Relaxed crystal structures

HfTi2O6 (C2/m), relaxed in r2SCAN:
{"group": "C2/m", "cell": {"a": 16.972, "b": 3.819, "c": 9.65, "beta": 129.25}, "sites": [["Hf", "4i", 0.106, 0, 0.7176], ["Ti", "4i", 0.7901, 0, 0.8105], ["Ti", "4i", 0.1608, 0, 0.4417], ["O", "4i", 0.6488, 0, 0.7441], ["O", "4i", 0.2469, 0, 0.7427], ["O", "4i", 0.6982, 0, 0.5008], ["O", "4i", 0.048, 0, 0.4364], ["O", "4i", 0.8606, 0, 0.0431], ["O", "4i", 0.8902, 0, 0.7839]]}

TiO2 (C2/m), relaxed in r2SCAN:
{"group": "C2/m", "cell": {"a": 16.67, "b": 3.725, "c": 9.425, "beta": 129.69}, "sites": [["Ti", "4i", 0.1031, 0, 0.7114], ["Ti", "4i", 0.7836, 0, 0.8122], ["Ti", "4i", 0.1549, 0, 0.4297], ["O", "4i", 0.6346, 0, 0.7223], ["O", "4i", 0.2405, 0, 0.7411], ["O", "4i", 0.6967, 0, 0.4982], ["O", "4i", 0.0411, 0, 0.4241], ["O", "4i", 0.8524, 0, 0.0534], ["O", "4i", 0.8909, 0, 0.7986]]}

ZrTi2O6 (Cmc21), relaxed in r2SCAN:
{"group": "Cmc2_1", "cell": {"a": 3.836, "b": 10.878, "c": 21.53}, "sites": [["Zr", "4a", 0, 0.8053, 0.4341], ["Zr", "4a", 0, 0.0929, 0.1014], ["Ti", "4a", 0, 0.0767, 0.401], ["Ti", "4a", 0, 0.9473, 0.2684], ["Ti", "4a", 0, 0.2269, 0.2415], ["Ti", "4a", 0, 0.3676, 0.0844], ["O", "4a", 0, 0.9805, 0.47], ["O", "4a", 0, 0.2514, 0.4296], ["O", "4a", 0, 0.6135, 0.4021], ["O", "4a", 0, 0.9156, 0.3564], ["O", "4a", 0, 0.1199, 0.3064], ["O", "4a", 0, 0.4092, 0.261], ["O", "4a", 0, 0.7694, 0.2443], ["O", "4a", 0, 0.0603, 0.1972], ["O", "4a", 0, 0.2651, 0.1493], ["O", "4a", 0, 0.5506, 0.0825], ["O", "4a", 0, 0.8998, 0.0903], ["O", "4a", 0, 0.2379, 0.0321]]}

Pa2SnO6 (C2/c), relaxed in r2SCAN:
{"group": "C2/c", "cell": {"a": 17.941, "b": 5.355, "c": 5.663, "beta": 83.48}, "sites": [["Sn", "4e", 0, 0.2165, 0.25], ["Pa", "8f", 0.3397, 0.2728, 0.308], ["O", "8f", 0.4228, 0.4895, 0.5133], ["O", "8f", 0.3709, 0.0196, 0.029], ["O", "8f", 0.2258, 0.0605, 0.3709]]}

Pa2GeO6 (C2/c), relaxed in r2SCAN:
{"group": "C2/c", "cell": {"a": 17.813, "b": 5.398, "c": 5.624, "beta": 79.86}, "sites": [["Ge", "4e", 0, 0.1807, 0.25], ["Pa", "8f", 0.3409, 0.2694, 0.2895], ["O", "8f", 0.4285, 0.4718, 0.4652], ["O", "8f", 0.3701, 0.0361, -0.0054], ["O", "8f", 0.2233, 0.0703, 0.3715]]}

Pa2GeO6 (P-1), relaxed in r2SCAN:
{"group": "P-1", "cell": {"a": 9.358, "b": 5.366, "c": 5.711, "alpha": 89.34, "beta": 79.24, "gamma": 106.81}, "sites": [["Ge", "2i", 0.0335, 0.2213, 0.3011], ["Pa", "2i", 0.6829, 0.6089, 0.2799], ["Pa", "2i", 0.679, 0.0667, 0.7865], ["O", "2i", 0.8643, 0.9017, 0.4574], ["O", "2i", 0.8405, 0.907, 0.9385], ["O", "2i", 0.7397, 0.3744, 1.0134], ["O", "2i", 0.7423, 0.3515, 0.5034], ["O", "2i", 0.4465, 0.285, 0.3834], ["O", "2i", 0.4524, 0.1698, 0.8785]]}

GeTa2O6 (P-1), relaxed in r2SCAN:
{"group": "P-1", "cell": {"a": 8.793, "b": 4.86, "c": 5.54, "alpha": 89.93, "beta": 90.42, "gamma": 106.38}, "sites": [["Ge", "2i", 0.0101, 0.1942, 0.2692], ["Ta", "2i", 0.6626, 0.5836, 0.3313], ["Ta", "2i", 0.6645, 0.0768, 0.834], ["O", "2i", 0.8653, 0.8481, 0.4046], ["O", "2i", 0.8599, 0.0034, 0.8863], ["O", "2i", 0.7156, 0.4026, 0.0634], ["O", "2i", 0.715, 0.3155, 0.565], ["O", "2i", 0.438, 0.2825, 0.3516], ["O", "2i", 0.4343, 0.1534, 0.8509]]}

SrPa2O6 (I4/mmm), relaxed in r2SCAN:
{"group": "I4/mmm", "cell": {"a": 3.819, "c": 16.934}, "sites": [["Sr", "2a", 0, 0, 0], ["Pa", "4e", 0, 0, 0.3356], ["O", "4d", 0, 0.5, 0.25], ["O", "8g", 0, 0.5, 0.0977]]}

Pa2GeO6 (P-1), relaxed in r2SCAN:
{"group": "P-1", "cell": {"a": 9.416, "b": 5.358, "c": 5.379, "alpha": 91.85, "beta": 91.88, "gamma": 90.86}, "sites": [["Ge", "2i", 0.1044, 0.4439, 0.2799], ["Pa", "2i", 0.3445, 0.5052, 0.7406], ["Pa", "2i", 0.3463, 1.0009, 0.2302], ["O", "2i", 0.2148, 0.2303, 0.4991], ["O", "2i", 0.2269, 0.3149, 0.0346], ["O", "2i", 0.2454, 0.8048, 0.9256], ["O", "2i", 0.2324, 0.696, 0.4132], ["O", "2i", 0.4954, 0.2485, 0.4769], ["O", "2i", 0.4923, 0.2494, 0.9741]]}

Pa2GeO6 (Cm), relaxed in r2SCAN:
{"group": "Im", "cell": {"a": 3.886, "b": 11.162, "c": 5.508, "beta": 90.03}, "sites": [["Ge", "2a", 0.07, 0, 0.11], ["Pa", "4b", 0.0245, 0.3353, 0.0481], ["O", "2a", 0.5102, 0, 0.2959], ["O", "2a", 0.5259, 0, 0.748], ["O", "4b", 1.0245, 0.1602, 0.3137], ["O", "4b", 0.0266, 0.1881, 0.7801]]}

Pa2SnO6 (Cmcm), relaxed in r2SCAN:
{"group": "Cmcm", "cell": {"a": 5.382, "b": 19.191, "c": 5.38}, "sites": [["Sn", "4c", 0, 0.1993, 0.25], ["Pa", "4c", 0, 0.5756, 0.25], ["Pa", "4c", 0, 0.9243, 0.25], ["O", "8e", 0.2516, 0, 0], ["O", "16h", 0.2413, 0.1343, 0.0083]]}

PbPa2O6 (I4/mmm), relaxed in r2SCAN:
{"group": "I4/mmm", "cell": {"a": 3.825, "c": 17.213}, "sites": [["Pb", "2a", 0, 0, 0], ["Pa", "4e", 0, 0, 0.334], ["O", "4d", 0, 0.5, 0.25], ["O", "8g", 0, 0.5, 0.1004]]}

Pa2SnO6 (I4/mmm), relaxed in r2SCAN:
{"group": "I4/mmm", "cell": {"a": 3.816, "c": 16.925}, "sites": [["Sn", "2a", 0, 0, 0], ["Pa", "4e", 0, 0, 0.3354], ["O", "4d", 0, 0.5, 0.25], ["O", "8g", 0, 0.5, 0.0971]]}
